Relaxed structures from a DFT study of a Ga dangling bond (backed by three N) near the interface of SiO2 on GaN(1-100)

They can include metastable forms and reference structures, such as a clean host or a free molecule. Learned potentials proposed many of the starting structures, and made any amorphous part.

A periodic cell (Ga160H7N160O140Si70, net moment 1 μB), relaxed in HSE06:
537
Lattice="12.7344 10.3688 0 -12.7344 10.3688 0 -0.7418 0.9081 25.2844" pbc="T T T"
N -1.84 4.699 0.42
N -1.842 15.072 0.422
Ga -1.833 2.722 0.595
N 4.583 4.843 0.631
Ga 1.39 8.046 0.609
N -11.271 10.038 0.608
N 1.461 10.037 0.607
Ga -1.83 13.099 0.598
N 4.574 15.203 0.634
Ga 1.397 18.415 0.608
Ga 1.405 2.796 0.693
N -5.02 4.604 0.701
N 1.398 4.748 0.676
Ga -1.803 7.935 0.658
Ga -4.997 8.02 0.699
Ga 7.732 7.978 0.675
N -1.884 9.89 0.651
N 10.853 9.886 0.652
Ga 1.403 13.164 0.693
N -5.019 14.988 0.705
N 1.396 15.117 0.676
Ga -1.794 18.303 0.663
Ga -8.181 8.056 0.807
Ga 4.544 8.058 0.818
N -8.112 10.012 0.832
N 4.618 10.012 0.834
Ga 4.594 13.245 0.806
Ga -8.139 13.253 0.804
N -5.038 9.992 0.905
N 7.693 9.966 0.899
Ga -5.004 13.072 0.931
Ga 7.731 13.057 0.937
Ga -0.214 0.238 1.501
Ga -3.396 5.36 1.545
Ga -0.252 5.423 1.474
Ga -0.217 10.608 1.502
Ga -0.251 15.795 1.476
N -0.225 2.188 1.575
Ga 2.971 5.482 1.597
N -3.393 7.31 1.628
N -0.187 7.376 1.592
N -0.225 12.558 1.578
Ga -3.392 15.729 1.556
Ga 2.969 15.848 1.598
N -3.374 17.672 1.638
N -0.176 17.747 1.595
Ga -6.563 5.423 1.653
Ga 6.17 5.425 1.667
N -6.573 7.367 1.688
N 2.912 7.423 1.68
N 6.138 7.363 1.708
Ga -3.389 10.584 1.724
Ga 9.343 10.57 1.721
Ga -9.746 10.652 1.695
Ga 2.983 10.651 1.697
N -3.334 12.528 1.723
N 9.401 12.517 1.725
N -9.75 12.604 1.686
N 2.982 12.602 1.687
N 2.923 17.79 1.675
Ga -6.587 10.64 1.838
Ga 6.146 10.628 1.838
N -6.619 12.579 1.832
N 6.114 12.569 1.833
Ga -0.225 2.822 3.416
N -3.386 4.772 3.418
N -0.229 4.786 3.351
N 2.973 4.811 3.436
Ga -0.203 8.006 3.427
N -0.207 9.971 3.378
Ga -0.225 13.192 3.418
N -3.386 15.14 3.426
N -0.23 15.155 3.353
N 2.972 15.179 3.437
Ga -0.201 18.375 3.429
N -0.207 20.341 3.378
Ga -3.364 2.819 3.518
Ga 2.968 2.855 3.505
Ga -9.792 8.024 3.503
Ga -6.575 7.998 3.524
Ga -3.384 7.97 3.466
Ga 2.94 8.024 3.508
Ga 6.155 7.999 3.537
Ga 9.353 7.97 3.474
N -3.383 9.929 3.525
N 9.35 9.928 3.526
N -9.768 9.982 3.501
N 2.965 9.982 3.503
Ga -3.365 13.188 3.521
Ga 2.967 13.223 3.506
N -6.58 15.167 3.503
N 6.154 15.168 3.494
N -6.586 9.949 3.61
N 6.148 9.949 3.614
Ga -6.584 13.219 3.608
Ga 6.15 13.218 3.606
Ga -1.789 5.418 4.346
Ga 1.352 5.428 4.34
Ga -1.788 15.788 4.35
Ga 1.353 15.797 4.342
N -1.774 2.18 4.41
N 1.357 2.206 4.379
Ga -4.965 5.42 4.39
Ga 4.547 5.442 4.405
N -8.193 7.387 4.425
N -4.971 7.365 4.421
N -1.778 7.368 4.389
N 1.353 7.38 4.416
N 4.535 7.387 4.435
N 7.764 7.365 4.426
Ga -11.381 10.618 4.372
Ga -1.772 10.59 4.381
Ga 1.352 10.618 4.373
Ga 10.962 10.591 4.381
N -1.774 12.548 4.411
N -4.959 12.553 4.449
N 1.356 12.575 4.38
N 7.775 12.555 4.448
Ga -4.965 15.789 4.396
Ga 4.549 15.81 4.401
N -1.774 17.738 4.395
N 1.358 17.749 4.416
Ga -8.194 10.615 4.459
Ga -4.964 10.594 4.454
Ga 4.539 10.616 4.46
Ga 7.77 10.596 4.454
N -8.196 12.57 4.458
N 4.538 12.571 4.458
Ga -1.794 2.828 6.235
Ga 1.363 2.835 6.218
N -4.972 4.785 6.231
N -1.797 4.785 6.199
N 1.364 4.791 6.192
N 4.559 4.795 6.242
Ga -1.779 8.007 6.232
N -11.366 9.973 6.213
N -1.784 9.961 6.223
N 1.367 9.973 6.214
N 10.951 9.962 6.223
Ga -1.794 13.197 6.236
Ga 1.362 13.204 6.218
N -4.972 15.153 6.236
N -1.797 15.154 6.202
N 1.364 15.16 6.193
N 4.559 15.164 6.239
Ga -1.777 18.376 6.237
Ga -8.188 8.016 6.266
Ga -4.976 8.008 6.258
Ga 1.369 8.017 6.252
Ga 4.544 8.017 6.273
Ga 7.759 8.009 6.262
N -8.189 9.967 6.274
N -4.975 9.96 6.276
N 4.545 9.968 6.276
N 7.759 9.961 6.277
Ga -8.182 13.21 6.274
Ga -4.967 13.198 6.271
Ga 4.553 13.21 6.273
Ga 7.767 13.199 6.27
Ga 1.372 18.386 6.251
Ga -0.217 5.425 7.145
Ga 2.95 5.431 7.138
N -9.784 12.564 7.146
N 2.95 12.564 7.146
Ga -0.216 15.794 7.147
Ga 2.951 15.8 7.137
N -0.215 2.191 7.153
Ga -3.377 5.419 7.152
N -6.586 7.377 7.166
N -3.369 7.371 7.155
N -0.201 7.378 7.203
N 2.95 7.384 7.204
N 6.148 7.377 7.169
Ga -9.787 10.608 7.162
Ga -6.584 10.605 7.161
Ga -3.371 10.603 7.156
Ga -0.207 10.604 7.157
Ga 2.947 10.609 7.162
Ga 6.15 10.606 7.162
Ga 9.364 10.604 7.157
N -6.572 12.563 7.164
N -3.377 12.56 7.182
N -0.215 12.56 7.155
N 6.163 12.564 7.163
N 9.357 12.561 7.181
Ga -6.57 15.795 7.153
Ga -3.377 15.788 7.155
Ga 6.165 15.795 7.15
N -3.368 17.741 7.158
N -0.197 17.747 7.205
N 2.953 17.753 7.201
Ga -0.206 20.973 7.156
Ga -0.223 2.834 8.978
N -3.381 4.783 8.995
N -0.221 4.792 8.988
N 2.954 4.793 8.971
Ga -6.591 8.014 9.004
Ga -3.363 8.014 8.985
Ga 6.143 8.014 9.006
N -9.779 9.969 8.99
N -6.589 9.964 8.983
N -3.381 9.97 8.988
N -0.205 9.964 8.989
N 2.955 9.969 8.991
N 6.145 9.964 8.983
N 9.354 9.97 8.988
Ga -9.774 13.204 8.968
Ga -6.569 13.208 8.992
Ga -3.391 13.201 9.021
Ga -0.224 13.203 8.979
Ga 2.96 13.204 8.967
Ga 6.166 13.208 8.991
Ga 9.344 13.201 9.019
N -6.564 15.161 8.992
N -3.38 15.152 8.998
N -0.22 15.161 8.99
N 2.954 15.163 8.97
N 6.171 15.161 8.991
Ga -3.363 18.383 8.988
N -0.205 20.333 8.988
Ga -0.181 8.015 9.055
Ga 2.955 8.024 9.058
Ga -0.179 18.384 9.056
Ga 2.956 18.392 9.056
N -1.8 2.199 9.937
N 1.368 2.177 9.859
Ga -4.965 5.404 9.933
Ga -1.805 5.411 9.948
Ga 4.557 5.438 9.874
Ga 1.37 5.453 9.905
N -4.969 7.357 9.858
N -1.782 7.366 9.948
N 7.765 7.358 9.859
Ga -11.356 10.58 9.933
Ga -8.184 10.592 9.905
Ga -4.996 10.622 9.871
Ga -1.788 10.607 9.906
Ga 1.378 10.58 9.934
Ga 4.55 10.592 9.905
Ga 7.738 10.623 9.871
Ga 10.947 10.608 9.906
N 1.369 12.546 9.859
N -8.168 12.553 9.866
N -1.8 12.568 9.938
N 4.566 12.553 9.864
N 7.741 12.579 9.948
Ga -4.965 15.773 9.935
Ga -1.804 15.78 9.95
Ga 1.371 15.822 9.906
Ga 4.558 15.807 9.873
N -8.184 7.389 9.977
N 4.549 7.389 9.979
N -4.994 12.579 9.95
N -1.78 17.735 9.95
N 1.399 7.398 10.078
N 1.401 17.767 10.078
Ga 1.375 2.869 11.635
Ga -4.961 8.033 11.642
Ga 7.773 8.033 11.642
Ga 1.376 13.239 11.636
N 1.361 4.832 11.714
N 4.562 4.8 11.676
N -8.201 9.957 11.724
N -5.013 9.978 11.669
N -1.785 9.952 11.721
N 4.532 9.957 11.724
N 7.721 9.978 11.668
N 10.949 9.953 11.721
Ga -8.18 13.212 11.665
Ga 4.554 13.213 11.663
N 1.362 15.202 11.716
N 4.562 15.17 11.675
Ga -1.793 2.847 11.774
N -4.946 4.775 11.795
N -1.829 4.795 11.801
Ga -8.158 8.023 11.842
Ga -1.777 8.004 11.77
Ga 4.575 8.023 11.843
N -11.35 9.931 11.756
N 1.385 9.931 11.756
Ga -5.02 13.201 11.813
Ga -1.792 13.216 11.775
Ga 7.714 13.201 11.81
N -4.946 15.143 11.796
N -1.827 15.164 11.802
Ga -1.776 18.373 11.771
Ga 1.411 8.012 12.012
Ga 1.411 18.381 12.012
N -9.785 12.594 12.513
N 2.95 12.595 12.515
N -0.166 2.146 12.611
N -6.483 7.331 12.604
N 6.251 7.331 12.605
N -3.413 7.421 12.644
Ga -3.409 10.58 12.586
Ga 9.325 10.58 12.586
N -3.395 12.513 12.636
N -0.163 12.514 12.61
N 9.338 12.513 12.635
Ga -6.588 15.743 12.649
Ga 6.147 15.743 12.648
N -3.413 17.791 12.644
Ga -0.213 5.368 12.745
Ga 2.984 5.408 12.651
Ga -6.599 10.544 12.661
Ga -0.202 10.545 12.689
Ga 6.134 10.543 12.66
Ga -9.774 10.613 12.712
Ga 2.961 10.614 12.713
N -6.641 12.507 12.726
N 6.092 12.507 12.72
Ga -0.213 15.737 12.747
Ga 2.985 15.779 12.652
Ga -0.202 20.914 12.688
Ga -3.392 5.44 12.81
Ga -3.392 15.81 12.809
N -0.243 7.322 12.902
N -0.242 17.692 12.906
N 3.103 7.365 13.101
N 3.104 17.737 13.099
H -3.366 12.782 13.619
H 9.367 12.783 13.618
O 2.883 4.442 14.149
Si 0.038 2.763 14.24
O -0.182 4.342 14.245
Si -6.359 7.964 14.248
Si 6.374 7.964 14.249
Si -3.517 8.18 14.248
O -6.637 9.532 14.18
O 6.095 9.532 14.18
O -3.574 9.773 14.182
O 9.16 9.773 14.181
H -9.851 10.278 14.194
H 2.885 10.279 14.195
Si 0.04 13.129 14.24
Si -9.842 13.227 14.155
Si 2.894 13.229 14.156
O -0.184 14.708 14.246
O -6.751 14.773 14.175
O 2.885 14.813 14.15
O 5.988 14.771 14.175
Si -3.517 18.55 14.249
O -0.226 9.612 14.261
Si -6.982 13.205 14.33
Si 5.755 13.203 14.325
O -0.23 19.984 14.262
Si -0.586 8.076 14.507
Si -0.586 18.448 14.51
O -3.27 5.045 14.59
O -3.272 15.422 14.589
O 1.507 2.297 14.774
O -8.466 12.717 14.811
O 1.509 12.667 14.776
O 4.271 12.719 14.812
O -7.522 7.076 14.937
O 5.213 7.075 14.938
Si 3.637 7.477 14.881
O -4.904 7.601 14.883
O 7.83 7.602 14.883
O -2.129 7.757 14.931
Si 3.638 17.853 14.879
O -2.13 18.127 14.932
O -1.082 1.941 15.06
O -1.081 12.3 15.052
O 6.661 12.523 15.441
O -6.083 12.536 15.457
O -9.037 8.917 15.678
O 3.692 8.909 15.681
O 2.854 6.444 15.838
O 0.16 7.385 15.752
O 2.85 16.824 15.835
O 0.158 17.764 15.759
Si -3.376 4.725 16.161
Si -3.379 15.095 16.158
O -4.833 4.139 16.502
O -4.842 14.527 16.501
Si -1.36 2.319 16.601
O -2.341 3.567 16.604
Si -1.374 12.675 16.59
O -2.361 13.918 16.585
Si -5.477 13.102 16.837
Si 7.269 13.079 16.823
O 8.252 11.863 17.142
O -4.503 11.882 17.167
O 0.043 2.736 17.27
O -3.143 5.888 17.256
Si -8.834 9.166 17.283
Si 3.897 9.157 17.286
O 0.02 13.1 17.267
O -3.123 16.248 17.259
Si 0.095 7.584 17.37
O -1.972 11.415 17.396
O 10.782 11.427 17.411
Si 0.097 17.961 17.378
Si 2.784 6.411 17.468
Si 2.787 16.79 17.465
O 0.401 9.157 17.579
O -9.941 10.292 17.642
O 2.795 10.287 17.646
O 0.398 19.534 17.591
O 1.243 6.584 17.922
O 1.248 16.961 17.925
O -9.1 7.71 17.956
O 3.628 7.702 17.96
O -7.451 9.637 18.006
O 5.282 9.624 18.007
O 6.305 13.335 18.075
O -6.432 13.378 18.093
O 3.418 15.471 18.142
O 3.411 5.093 18.153
O -1.254 7.285 18.18
Si -3.375 11.472 18.201
Si 9.367 11.46 18.194
O -1.249 17.657 18.192
Si -11.289 9.991 18.485
Si 1.441 9.985 18.479
Si -2.623 6.555 18.625
Si -2.615 16.918 18.631
Si 0.438 2.511 18.817
O 9.04 10.034 18.792
O -3.705 10.052 18.809
Si 0.439 12.874 18.808
O 1.646 3.47 19.148
O -3.791 7.541 19.138
O -11.912 11.341 19.064
O 0.811 11.332 19.053
O 1.664 13.82 19.103
O -3.791 17.895 19.141
O -3.298 12.628 19.331
O 9.414 12.61 19.332
Si 3.106 14.415 19.338
Si 3.105 4.037 19.351
O -8.58 13.193 19.396
O 4.171 13.219 19.411
Si 5.75 12.944 19.529
Si -6.995 12.956 19.537
Si -7.102 9.873 19.598
Si 5.629 9.858 19.6
O 1.843 9.011 19.677
O 1.854 19.381 19.677
O -0.785 2.941 19.757
Si -4.18 8.926 19.843
Si 8.56 8.919 19.836
O -6.681 11.412 19.828
O 6.036 11.399 19.836
O -0.761 13.311 19.773
O -2.307 5.624 19.936
O -2.3 15.989 19.944
O -5.794 9.007 20.046
O 6.947 9.003 20.042
Si -2.137 2.404 20.428
Si -2.121 12.775 20.434
O -8.418 9.602 20.523
O 4.315 9.573 20.524
O 6.417 13.786 20.747
O 3.146 4.702 20.812
Si -9.805 8.805 20.843
Si 2.918 8.792 20.84
O -6.359 13.804 20.771
O 3.096 15.094 20.794
O 3.317 7.253 20.93
O 3.351 17.641 20.942
O -1.836 11.292 20.968
O 10.897 11.295 20.969
O -4.569 5.343 21.165
O 5.495 5.851 21.219
O -3.311 9.117 21.213
O 9.429 9.116 21.205
O -4.564 15.696 21.164
O 5.475 16.174 21.228
Si -2.969 5.094 21.325
Si -2.964 15.458 21.331
O -2.64 3.514 21.478
Si 3.9 5.909 21.53
O -2.624 13.881 21.489
Si 6.698 15.157 21.549
Si 3.88 16.27 21.532
Si -6.041 15.179 21.556
O -0.677 8.998 21.781
Si -2.021 9.922 21.798
O -0.671 19.37 21.779
Si -2.017 20.291 21.794
O -10.671 9.182 22.142
O 2.059 9.172 22.143
O -2.388 5.769 22.713
O -2.403 16.139 22.723
Si 0.582 9.302 22.794
Si 0.586 19.675 22.793
O 3.535 5.806 23.114
O -12.424 10.888 23.125
O 0.312 10.885 23.124
O 3.486 16.162 23.11
O 6.711 15.047 23.172
O -6.033 15.105 23.184
O -2.212 10.426 23.314
O 10.521 10.422 23.31
O -4.524 11.046 23.834
O 8.204 11.003 23.84
O -7.309 11.076 23.895
O 5.422 11.062 23.894
O -10.108 11.267 23.857
O 2.626 11.265 23.856
O -4.462 6.607 23.958
O -4.46 17.041 23.975
Si -2.857 6.464 24.11
O -7.103 6.812 24.136
Si -2.854 16.847 24.118
O 5.652 6.898 24.164
O 0.553 8.441 24.155
O 0.565 18.813 24.153
Si -5.831 5.853 24.257
Si -2.991 11.404 24.294
Si 9.736 11.39 24.294
Si -11.64 11.665 24.271
Si 1.094 11.662 24.271
Si -5.827 16.276 24.271
O -2.667 2.587 24.37
O 0.787 2.857 24.375
Si 4.058 6.644 24.379
O -2.292 7.92 24.382
O -2.645 12.965 24.374
O 0.788 13.224 24.376
Si 4.041 16.987 24.372
O -2.262 18.291 24.388
O -9.251 8.096 24.527
O 3.465 8.107 24.534
H -5.698 8.733 24.469
Si -5.876 11.544 24.547
Si 6.856 11.525 24.547
Si -8.705 11.673 24.509
Si 4.029 11.667 24.509
O -8.659 13.265 24.551
O 4.084 13.259 24.552
O -5.787 13.117 24.652
O 6.96 13.095 24.66
H 0.687 5.99 24.995
H 0.685 16.36 24.995
